Relaxed surfaces of YLa3O6 (Ia-3)

Miller indices refer to the conventional cell with roughly a = 11.2 Å. A slab's termination, or an adsorbate's site, needn't be the most stable one. Unless it was free, the lattice is the bulk crystal's, which may come from another functional.

A (111) slab (48 La, 96 O and 16 Y atoms), relaxed in r2SCAN+rVV10:
160
Lattice="15.7809 0 0 7.8904 13.6666 0 0 0 27.4369" pbc="T T F"
O 15.747 2.096 7.938
O 9.722 12.648 7.938
O 21.873 12.589 7.938
O 4.005 2.135 8.241
O 11.93 2.401 8.241
O 7.737 9.131 8.241
O 7.664 2.206 8.414
O 10.039 5.534 8.414
O 5.969 5.926 8.414
O 13.532 5.507 8.469
O 20.027 8.966 8.469
O 13.784 12.861 8.469
Y 0 0 8.749
La 12.176 0.121 8.735
La 1.907 3.061 8.735
La 9.833 3.161 8.695
La 5.711 3.57 8.695
La 8.127 6.936 8.695
La 9.588 10.485 8.735
La 14.003 3.249 8.979
La 21.746 10.503 8.979
La 11.593 13.581 8.979
Y 7.809 0.077 9.092
Y 11.81 6.724 9.092
Y 4.052 6.866 9.092
La 15.429 6.62 9.155
La 18.114 10.052 9.155
La 13.799 10.661 9.155
O 17.607 7.692 9.39
O 13.639 8.239 9.39
O 16.097 11.402 9.39
O 9.919 0.77 9.598
O 3.597 4.692 9.598
O 10.155 8.205 9.598
O 16.08 4.465 9.843
O 11.608 11.175 9.843
O 19.655 11.693 9.843
O 13.933 0.948 9.982
O 1.745 1.126 9.982
O 7.993 11.592 9.982
O 6.122 3.485 11.017
O 9.702 3.56 11.017
O 7.847 6.622 11.017
O 7.578 0.07 11.261
O 11.931 6.527 11.261
O 4.163 7.069 11.261
O 13.709 3.714 11.458
O 15.471 6.784 11.486
O 17.951 10.006 11.486
O 21.491 10.015 11.458
O 13.921 10.543 11.486
O 12.143 13.604 11.458
La 9.64 1.271 11.92
La 4.171 4.683 11.92
La 17.695 7.649 11.921
La 9.86 7.713 11.92
La 13.558 8.185 11.921
La 16.09 11.5 11.921
Y 15.743 4.506 12.098
Y 7.89 4.556 12.088
Y 11.812 11.447 12.098
Y 19.788 11.381 12.098
La 2.208 0.986 12.288
La 5.878 1.432 12.31
La 13.823 1.419 12.288
La 11.602 4.374 12.31
La 6.192 7.86 12.31
La 7.641 11.261 12.288
O 16.023 2.323 12.673
O 9.781 12.295 12.673
O 21.538 12.715 12.673
O 17.806 5.396 12.773
O 11.551 9.215 12.773
O 17.986 12.723 12.773
O 11.583 2.049 13.038
O 3.873 2.611 13.038
O 8.215 9.007 13.038
O 7.942 2.523 13.184
O 6.104 5.527 13.184
O 9.625 5.617 13.184
O 14.047 8.05 14.252
O 17.567 8.14 14.252
O 15.729 11.144 14.252
O 15.456 4.659 14.399
O 19.798 11.056 14.399
O 12.088 11.618 14.399
O 5.685 0.944 14.664
O 12.121 4.451 14.664
O 5.865 8.271 14.664
O 2.133 0.952 14.764
O 13.89 1.371 14.764
O 7.648 11.343 14.764
La 16.031 2.405 15.149
La 17.479 5.806 15.127
La 12.07 9.293 15.127
La 9.849 12.248 15.149
La 17.794 12.234 15.127
La 21.463 12.68 15.149
Y 11.86 2.22 15.339
Y 3.883 2.286 15.339
Y 15.781 9.111 15.349
Y 7.929 9.161 15.339
La 7.581 2.167 15.516
La 10.114 5.482 15.516
La 5.977 6.018 15.516
La 13.811 5.953 15.517
La 19.5 8.984 15.517
La 14.031 12.396 15.517
O 11.529 0.062 15.979
O 9.75 3.124 15.951
O 2.18 3.651 15.979
O 5.721 3.661 15.951
O 8.2 6.882 15.951
O 9.963 9.953 15.979
O 19.509 6.598 16.176
O 11.74 7.139 16.176
O 16.094 13.596 16.176
O 15.824 7.045 16.42
O 13.97 10.107 16.42
O 17.549 10.182 16.42
O 15.678 2.074 17.455
O 21.926 12.54 17.455
O 9.738 12.718 17.455
O 4.016 1.974 17.594
O 12.064 2.491 17.594
O 7.592 9.202 17.594
O 13.517 5.461 17.839
O 20.074 8.975 17.839
O 13.752 12.897 17.839
O 7.575 2.265 18.047
O 10.032 5.427 18.047
O 6.064 5.975 18.047
La 9.872 3.006 18.282
La 5.557 3.614 18.282
Y 19.619 6.801 18.344
Y 11.861 6.942 18.344
La 8.242 7.047 18.282
Y 15.862 13.59 18.344
La 12.078 0.085 18.458
La 1.925 3.164 18.458
La 9.668 10.417 18.458
Y 0 0 18.688
La 14.083 3.182 18.702
La 15.544 6.731 18.741
La 17.961 10.096 18.741
La 13.838 10.506 18.741
La 21.764 10.605 18.702
La 11.495 13.546 18.702
O 9.887 0.806 18.968
O 3.645 4.701 18.968
O 17.703 7.74 19.023
O 13.633 8.132 19.023
O 10.139 8.16 18.968
O 16.007 11.461 19.023
O 15.935 4.535 19.196
O 11.741 11.266 19.196
O 19.667 11.532 19.196
O 13.949 1.018 19.499
O 1.798 1.077 19.499
O 7.924 11.571 19.499

A (110) slab (24 La, 48 O and 8 Y atoms), relaxed in r2SCAN+rVV10 with the first 33 atoms held:
80
Lattice="9.6638 0 0 -3.2213 9.1111 0 0 0 30.0037" pbc="T T F"
La 4.631 3.132 12.012
La -1.812 7.687 12.012
O 2.173 3.183 12.098
O 6.987 3.582 12.171
O -0.544 5.639 12.235
La 7.852 1.281 12.258
O 2.173 6.876 13.739
La 4.631 6.976 13.738
O -0.684 9.006 13.676
O -0.544 2.499 13.921
Y 4.832 0 13.984
Y -1.611 4.556 13.984
O 6.987 6.613 14.048
La 1.812 2.135 14.231
O 4.27 2.235 14.23
O 7.127 0.105 14.293
O 6.987 3.472 15.734
La -1.409 7.83 15.71
O -0.544 5.529 15.798
O 4.27 5.928 15.871
La 8.255 1.424 15.957
La 1.812 5.979 15.957
O 0.945 8.279 16.043
O 2.173 3.608 16.116
O 0.945 0.911 16.18
La 4.631 3.559 16.204
O 4.166 9.032 17.621
La 7.852 4.698 17.683
O 7.127 7.048 17.684
O 3.906 1.958 17.866
Y 1.611 2.278 17.93
Y 4.832 6.833 17.93
O -0.684 2.598 17.993
La 5.068 3.301 7.947
O 1.008 1.396 8.019
O 5.899 1.14 8.122
O 0.401 7.614 8.124
La 8.274 1.446 8.167
La 1.918 5.951 8.185
O 7.212 3.658 8.32
O 4.163 5.391 8.383
La -1.877 8.212 8.363
O 5.414 8.364 8.546
O 0.981 4.497 9.649
La 4.625 0.102 9.731
O 3.901 2.51 9.759
Y 1.603 2.279 9.997
O 7.136 6.534 9.982
Y 4.874 6.835 10.018
O 2.548 7.089 10.06
O 2.209 0.098 10.302
O -0.675 2.108 10.307
La -1.416 4.454 10.282
La 1.819 5.54 11.798
O 5.517 8.2 11.836
O 5.475 0.8 11.903
O 4.249 5.487 11.891
La 1.836 8.978 18.096
O 2.548 6.615 18.186
O 5.489 4.62 18.255
O 1.03 0.976 19.725
La 8.272 1.026 19.673
O -0.85 5.467 19.744
O 2.255 3.631 19.762
La -1.777 7.744 19.883
La 4.607 3.153 20.014
O 5.414 7.689 19.999
O 0.611 8.14 20.028
O 5.885 1.117 20.079
La 1.534 5.876 20.317
O 8.582 2.47 21.437
O 5.78 4.586 21.482
Y 4.855 0.042 21.59
La 1.338 2.481 21.618
Y -1.524 4.647 21.637
O 3.584 1.772 21.836
O 2.849 7.309 21.821
La 5.158 6.657 22.009
O -2.209 6.832 21.993
O 0.638 4.628 22.078

A (111) slab (72 La, 144 O and 24 Y atoms), relaxed in r2SCAN+rVV10 with the first 80 atoms held:
240
Lattice="15.7809 0 0 7.8904 13.6666 0 0 0 33.8794" pbc="T T F"
O 14.031 8.028 14.263
O 17.594 8.138 14.263
O 15.717 11.168 14.263
O 15.472 4.66 14.403
O 19.79 11.069 14.403
O 12.081 11.604 14.403
O 5.695 0.911 14.663
O 12.144 4.476 14.663
O 5.832 8.279 14.663
O 2.132 0.948 14.767
O 13.894 1.373 14.767
O 7.645 11.346 14.767
La 16.027 2.42 15.128
La 17.507 5.837 15.128
La 12.082 9.253 15.128
La 9.863 12.243 15.128
La 17.753 12.243 15.128
La 21.452 12.67 15.128
Y 3.945 2.278 15.329
Y 11.836 2.278 15.329
Y 7.89 9.111 15.329
Y 15.781 9.111 15.329
La 7.644 2.135 15.53
La 10.11 5.552 15.53
La 5.918 5.979 15.53
La 13.808 5.979 15.53
La 19.479 8.969 15.53
La 14.055 12.385 15.53
O 9.777 3.183 15.891
O 5.758 3.608 15.891
O 8.136 6.876 15.891
O 11.527 0.079 15.995
O 2.196 3.645 15.995
O 9.949 9.943 15.995
O 19.481 6.618 16.255
O 11.772 7.153 16.255
O 16.09 13.562 16.255
O 15.844 7.054 16.396
O 13.968 10.085 16.396
O 17.531 10.195 16.396
O 15.717 2.057 17.484
O 21.922 12.583 17.484
O 9.704 12.693 17.484
O 4.009 1.958 17.624
O 12.081 2.493 17.624
O 7.582 9.216 17.624
O 13.585 5.467 17.884
O 20.035 9.032 17.884
O 13.722 12.835 17.884
O 7.645 2.235 17.988
O 10.022 5.503 17.988
O 6.004 5.928 17.988
La 12.082 0.142 18.349
La 1.973 3.132 18.349
La 9.863 3.132 18.349
La 5.671 3.559 18.349
La 8.137 6.976 18.349
La 9.616 10.392 18.349
Y 0 0 18.55
Y 7.89 0 18.55
Y 3.945 6.833 18.55
Y 11.836 6.833 18.55
La 14.055 3.274 18.752
La 15.534 6.691 18.752
La 18 10.108 18.752
La 13.808 10.535 18.752
La 21.699 10.535 18.752
La 11.589 13.524 18.752
O 17.668 7.739 19.113
O 13.649 8.163 19.113
O 16.026 11.431 19.113
O 9.949 0.832 19.216
O 3.636 4.635 19.216
O 10.086 8.2 19.216
O 16.09 4.451 19.477
O 11.59 11.174 19.477
O 19.663 11.709 19.477
O 13.968 0.973 19.617
O 1.75 1.084 19.617
O 7.954 11.61 19.617
O 15.747 2.093 7.945
O 9.72 12.65 7.945
O 21.876 12.59 7.945
O 4.008 2.128 8.25
O 11.934 2.407 8.25
O 7.73 9.132 8.25
O 7.663 2.205 8.403
O 10.04 5.534 8.403
O 5.968 5.928 8.403
O 13.538 5.507 8.463
O 20.023 8.971 8.463
O 13.781 12.855 8.463
La 12.177 0.123 8.737
La 1.908 3.06 8.737
La 9.832 3.163 8.691
La 5.713 3.57 8.691
La 8.126 6.934 8.691
La 9.586 10.484 8.737
Y 0 0 8.759
La 14.005 3.251 8.985
La 21.744 10.503 8.985
La 11.594 13.58 8.985
Y 7.806 0.078 9.081
Y 11.81 6.721 9.081
Y 4.055 6.867 9.081
La 15.434 6.619 9.152
La 18.112 10.056 9.152
La 13.796 10.658 9.152
O 17.608 7.695 9.388
O 13.641 8.237 9.388
O 16.093 11.401 9.388
O 9.917 0.768 9.584
O 3.597 4.694 9.584
O 10.157 8.204 9.584
O 16.084 4.467 9.847
O 11.608 11.171 9.847
O 19.651 11.695 9.847
O 13.929 0.948 9.991
O 1.747 1.13 9.991
O 7.995 11.589 9.991
O 6.125 3.483 11.01
O 9.702 3.563 11.01
O 7.844 6.621 11.01
O 7.579 0.069 11.248
O 11.931 6.529 11.248
O 4.161 7.068 11.248
O 13.711 3.718 11.465
O 15.476 6.789 11.487
O 17.945 10.008 11.487
O 21.486 10.015 11.465
O 13.922 10.537 11.487
O 12.146 13.6 11.465
La 9.643 1.276 11.908
La 4.174 4.678 11.908
La 17.703 7.649 11.911
La 9.855 7.713 11.908
La 13.554 8.178 11.911
La 16.086 11.507 11.911
Y 15.745 4.515 12.103
Y 7.89 4.556 12.096
Y 11.819 11.44 12.103
Y 19.779 11.378 12.103
La 2.217 0.986 12.294
La 5.892 1.431 12.315
La 13.819 1.427 12.294
La 11.596 4.387 12.315
La 6.184 7.849 12.315
La 7.636 11.254 12.294
O 16.027 2.327 12.68
O 9.783 12.29 12.68
O 21.533 12.716 12.68
O 17.815 5.404 12.771
O 11.553 9.203 12.771
O 17.974 12.726 12.771
O 11.581 2.059 13.049
O 3.884 2.608 13.049
O 8.207 9 13.049
O 7.952 2.505 13.162
O 6.084 5.527 13.162
O 9.635 5.634 13.162
O 6.145 3.477 20.717
O 9.697 3.584 20.717
O 7.829 6.606 20.717
O 7.574 0.112 20.83
O 11.897 6.503 20.83
O 4.2 7.052 20.83
O 13.747 3.707 21.108
O 21.478 10.051 21.108
O 12.118 13.575 21.108
O 15.535 6.784 21.199
O 17.919 10.062 21.199
O 13.889 10.488 21.199
La 9.597 1.262 21.564
La 4.185 4.724 21.564
La 9.889 7.68 21.564
La 17.743 7.684 21.586
La 13.564 8.125 21.586
La 16.036 11.524 21.586
Y 7.89 4.556 21.783
Y 15.817 4.596 21.776
Y 11.853 11.337 21.776
Y 19.673 11.4 21.776
La 2.227 0.933 21.969
La 5.926 1.398 21.971
La 13.859 1.462 21.969
La 11.607 4.433 21.971
La 6.138 7.836 21.971
La 7.585 11.271 21.969
O 16.086 2.322 22.393
O 17.85 5.393 22.415
O 11.526 9.178 22.415
O 9.749 12.241 22.393
O 17.966 12.763 22.415
O 21.508 12.77 22.393
O 11.62 2.043 22.631
O 3.849 2.582 22.631
O 8.202 9.042 22.631
O 7.937 2.49 22.869
O 6.078 5.548 22.869
O 9.656 5.629 22.869
O 14.034 7.982 23.888
O 17.633 8.163 23.888
O 15.676 11.189 23.888
O 15.478 4.644 24.032
O 19.801 11.083 24.032
O 12.064 11.607 24.032
O 5.624 0.907 24.296
O 12.184 4.417 24.296
O 5.864 8.343 24.296
O 2.14 0.874 24.491
O 13.954 1.416 24.491
O 7.578 11.376 24.491
La 16.128 2.492 24.728
La 9.875 12.12 24.728
La 21.34 12.721 24.728
Y 11.726 2.244 24.798
Y 3.971 2.39 24.798
Y 7.975 9.033 24.798
La 17.557 5.861 24.894
La 12.078 9.198 24.894
La 17.708 12.275 24.894
La 13.873 6.051 25.143
La 19.385 8.989 25.143
Y 15.781 9.111 25.12
La 14.085 12.294 25.143
La 7.655 2.178 25.189
La 10.067 5.541 25.189
La 5.949 5.948 25.189
O 11.538 0.14 25.416
O 2.243 3.604 25.416
O 9.89 9.922 25.416
O 9.812 3.183 25.476
O 5.741 3.577 25.476
O 8.118 6.906 25.476
O 19.628 6.704 25.629
O 11.773 6.983 25.629
O 15.941 13.646 25.629
O 15.815 7.018 25.934
O 13.951 10.128 25.934
O 17.576 10.187 25.934
